Relaxed structures: Fm-3m Al(111) on Pm-3n V3Si(100)

10 cells of Al(111) on 3 of V3Si(100), with [1-21] along [010]; the film is strained by −0.3% and −4.1% in the plane and +1.9% along its normal. The learned potential PET-MAD placed the film on the substrate, for up to three pairs of terminations. DFT then relaxed up to 6 Å on each side of the interface, with the rest of the substrate held and the rest of the film rigid, and the same atoms of each slab alone.

The interface (Al60Si15V45), relaxed in r2SCAN+rVV10:
120
Lattice="4.6735 0 0 0 14.0204 0 0 0 38.4" pbc="T T F"
Si 2.333 2.335 7.144
Si 2.333 7.008 7.144
Si 2.333 11.682 7.144
V 1.043 4.669 7.162
V 3.626 4.669 7.164
V 1.043 9.342 7.162
V 3.626 9.343 7.164
V 1.043 14.016 7.162
V 3.626 14.016 7.164
V 4.672 2.336 8.125
V 4.672 7.01 8.125
V 4.672 11.683 8.125
V 2.332 1.154 9.413
V 2.335 3.516 9.41
Si 4.671 4.672 9.442
V 2.332 5.828 9.413
V 2.335 8.189 9.41
Si 4.671 9.345 9.442
V 2.332 10.501 9.413
V 2.335 12.863 9.41
Si 4.671 14.019 9.442
V 0.001 2.336 10.538
V 0.001 7.009 10.538
V 0.001 11.683 10.538
V 1.168 0 11.716
V 3.505 0 11.716
Si 2.337 2.337 11.716
V 1.168 4.673 11.716
V 3.505 4.673 11.716
Si 2.337 7.01 11.716
V 1.168 9.347 11.716
V 3.505 9.347 11.716
Si 2.337 11.684 11.716
V 4.672 2.327 12.868
V 4.672 7.027 12.88
V 4.672 11.669 12.889
V 2.336 1.142 14.003
V 2.335 3.525 13.992
Si 4.669 4.704 14.033
V 2.332 5.864 14.047
V 2.334 8.179 14.069
Si 4.671 9.347 14.084
V 2.335 10.517 14.077
V 2.335 12.827 14.057
Si 4.673 13.988 14.06
V 0 2.347 15.168
V 4.671 7.003 15.306
V 0.003 11.68 15.32
Si 2.34 2.353 16.201
V 1.141 4.638 16.345
Si 2.329 6.972 16.322
Si 2.336 11.715 16.338
V 1.157 0.042 16.402
V 3.523 0.049 16.412
V 3.527 4.639 16.363
V 1.169 9.338 16.436
V 3.51 9.337 16.444
V 0.011 2.3 17.336
V 4.658 6.899 17.634
V 4.666 11.75 17.649
Al 2.346 5.469 18.643
Al 2.366 2.033 18.703
Al 2.373 8.031 18.661
Al 2.372 10.59 18.661
Al 2.377 13.132 18.683
Al 0.032 0.367 19.018
Al 4.657 4.207 19.008
Al 0.034 9.312 18.952
Al 0.266 6.706 20.032
Al 0.249 11.889 20.044
Al 2.113 3.717 20.966
Al 2.099 0.814 21.157
Al 2.042 9.276 21.224
Al 4.435 2.271 21.912
Al 2.132 6.457 21.95
Al 2.138 12.074 21.947
Al 4.431 4.936 21.962
Al 4.424 13.607 21.988
Al 4.38 7.955 22.136
Al 4.388 10.579 22.125
Al 3.662 0.862 24.304
Al 1.325 2.264 24.304
Al 3.662 3.666 24.304
Al 1.325 5.068 24.304
Al 3.662 6.47 24.304
Al 1.325 7.872 24.304
Al 3.662 9.274 24.304
Al 1.325 10.676 24.304
Al 3.662 12.078 24.304
Al 1.325 13.48 24.304
Al 0.546 0.862 26.645
Al 2.883 2.264 26.645
Al 0.546 3.666 26.645
Al 2.883 5.068 26.645
Al 0.546 6.47 26.645
Al 2.883 7.872 26.645
Al 0.546 9.274 26.645
Al 2.883 10.676 26.645
Al 0.546 12.078 26.645
Al 2.883 13.48 26.645
Al 2.131 0.857 28.982
Al 4.467 2.259 28.982
Al 2.131 3.661 28.982
Al 4.467 5.064 28.982
Al 2.131 6.465 28.982
Al 4.467 7.868 28.982
Al 2.131 9.27 28.982
Al 4.467 10.672 28.982
Al 2.131 12.074 28.982
Al 4.467 13.476 28.982
Al 3.703 0.854 31.343
Al 1.366 2.256 31.343
Al 3.703 3.658 31.343
Al 1.366 5.06 31.343
Al 3.703 6.462 31.343
Al 1.366 7.864 31.343
Al 3.703 9.266 31.343
Al 1.366 10.668 31.343
Al 3.703 12.07 31.343
Al 1.366 13.473 31.343

The strained slab of Fm-3m Al(111) alone (Al60), relaxed in r2SCAN+rVV10:
60
Lattice="4.6735 0 0 0 14.0204 0 0 0 25.6" pbc="T T F"
Al 0.48 0.862 6.932
Al 2.818 2.265 6.934
Al 0.48 3.668 6.935
Al 2.817 5.07 6.937
Al 0.479 6.472 6.938
Al 2.815 7.874 6.935
Al 0.479 9.275 6.934
Al 2.814 10.678 6.934
Al 0.481 12.08 6.937
Al 2.816 13.481 6.934
Al 2.058 0.858 9.289
Al 4.393 2.261 9.288
Al 2.059 3.662 9.289
Al 4.394 5.065 9.289
Al 2.057 6.467 9.289
Al 4.395 7.869 9.288
Al 2.059 9.271 9.289
Al 4.395 10.673 9.288
Al 2.057 12.074 9.289
Al 4.395 13.476 9.289
Al 3.639 0.859 11.628
Al 1.302 2.261 11.628
Al 3.639 3.663 11.628
Al 1.302 5.065 11.628
Al 3.639 6.467 11.628
Al 1.302 7.869 11.628
Al 3.639 9.271 11.628
Al 1.302 10.674 11.628
Al 3.639 12.075 11.628
Al 1.302 13.478 11.628
Al 0.523 0.859 13.969
Al 2.86 2.261 13.969
Al 0.523 3.663 13.969
Al 2.86 5.065 13.969
Al 0.523 6.467 13.969
Al 2.86 7.869 13.969
Al 0.523 9.271 13.969
Al 2.86 10.674 13.969
Al 0.523 12.075 13.969
Al 2.86 13.478 13.969
Al 2.107 0.855 16.306
Al 4.444 2.257 16.306
Al 2.107 3.659 16.306
Al 4.444 5.061 16.306
Al 2.107 6.463 16.306
Al 4.444 7.865 16.306
Al 2.107 9.267 16.306
Al 4.444 10.669 16.306
Al 2.107 12.071 16.306
Al 4.444 13.473 16.306
Al 3.679 0.852 18.668
Al 1.343 2.254 18.668
Al 3.679 3.656 18.668
Al 1.343 5.058 18.668
Al 3.679 6.46 18.668
Al 1.343 7.862 18.668
Al 3.679 9.264 18.668
Al 1.343 10.666 18.668
Al 3.679 12.068 18.668
Al 1.343 13.47 18.668

The interface (Al60Si15V45), relaxed in r2SCAN+rVV10:
120
Lattice="4.6735 0 0 0 14.0204 0 0 0 38.4" pbc="T T F"
V 4.671 2.335 7.153
V 4.671 7.009 7.153
V 4.671 11.682 7.153
Si 4.673 0.001 8.244
Si 4.673 4.674 8.244
Si 4.673 9.348 8.244
V 2.336 1.22 8.295
V 2.337 3.453 8.285
V 2.336 5.894 8.295
V 2.337 8.127 8.285
V 2.336 10.567 8.295
V 2.337 12.8 8.285
V 0.002 2.338 9.29
V 0.002 7.012 9.29
V 0.002 11.685 9.29
V 1.18 0.002 10.562
V 3.498 0.002 10.562
Si 2.338 2.34 10.59
V 1.18 4.676 10.562
V 3.498 4.676 10.562
Si 2.338 7.013 10.59
V 1.18 9.349 10.562
V 3.498 9.349 10.562
Si 2.338 11.686 10.59
V 0.002 2.337 11.727
V 0.002 7.01 11.727
V 0.002 11.684 11.727
V 2.334 1.155 12.882
V 2.354 3.516 12.88
Si 0.019 4.675 12.875
V 2.354 5.834 12.88
V 2.333 8.194 12.88
Si 4.666 9.351 12.882
V 2.328 10.508 12.888
V 2.328 12.861 12.887
Si 4.667 14.019 12.882
V 0.015 2.338 14.061
V 0.015 7.012 14.06
V 4.649 11.685 14.075
V 1.147 0.004 15.207
Si 2.357 2.337 15.18
V 1.23 4.675 15.162
V 3.553 4.675 15.203
Si 2.355 7.013 15.18
V 1.145 9.346 15.208
V 3.477 9.354 15.184
Si 2.303 11.685 15.202
V 3.479 14.016 15.185
V 0.037 2.341 16.513
V 0.034 7.009 16.513
V 4.608 11.685 16.531
Si 4.589 0.014 17.414
Si 0.174 4.675 17.393
Si 4.582 9.336 17.414
V 2.255 1.176 17.456
V 2.523 3.516 17.454
V 2.522 5.834 17.452
V 2.247 8.174 17.455
V 2.233 10.499 17.477
V 2.24 12.871 17.477
Al 3.54 1.904 19.605
Al 1.128 3.209 19.589
Al 1.128 6.163 19.585
Al 3.541 7.468 19.602
Al 3.476 4.685 19.74
Al 3.552 10.306 19.722
Al 1.196 11.696 19.655
Al 3.549 13.091 19.727
Al 1.209 0.416 19.754
Al 1.211 8.956 19.753
Al 2.78 0.501 22.032
Al 0.431 1.896 21.997
Al 2.75 3.278 22.019
Al 0.436 4.687 21.965
Al 2.75 6.095 22.017
Al 0.431 7.477 21.996
Al 2.781 8.873 22.031
Al 0.451 10.294 22.034
Al 2.775 11.697 22.048
Al 0.45 13.1 22.035
Al 4.351 0.481 24.361
Al 2.015 1.883 24.361
Al 4.351 3.285 24.361
Al 2.015 4.687 24.361
Al 4.351 6.089 24.361
Al 2.015 7.491 24.361
Al 4.351 8.893 24.361
Al 2.015 10.295 24.361
Al 4.351 11.697 24.361
Al 2.015 13.099 24.361
Al 1.236 0.481 26.702
Al 3.572 1.883 26.702
Al 1.236 3.285 26.702
Al 3.572 4.687 26.702
Al 1.236 6.089 26.702
Al 3.572 7.491 26.702
Al 1.236 8.893 26.702
Al 3.572 10.295 26.702
Al 1.236 11.697 26.702
Al 3.572 13.099 26.702
Al 2.82 0.476 29.04
Al 0.483 1.878 29.04
Al 2.82 3.28 29.04
Al 0.483 4.682 29.04
Al 2.82 6.084 29.04
Al 0.483 7.486 29.04
Al 2.82 8.888 29.04
Al 0.483 10.29 29.04
Al 2.82 11.692 29.04
Al 0.483 13.094 29.04
Al 4.392 0.473 31.401
Al 2.055 1.875 31.401
Al 4.392 3.277 31.401
Al 2.055 4.679 31.401
Al 4.392 6.081 31.401
Al 2.055 7.483 31.401
Al 4.392 8.885 31.401
Al 2.055 10.287 31.401
Al 4.392 11.689 31.401
Al 2.055 13.091 31.401
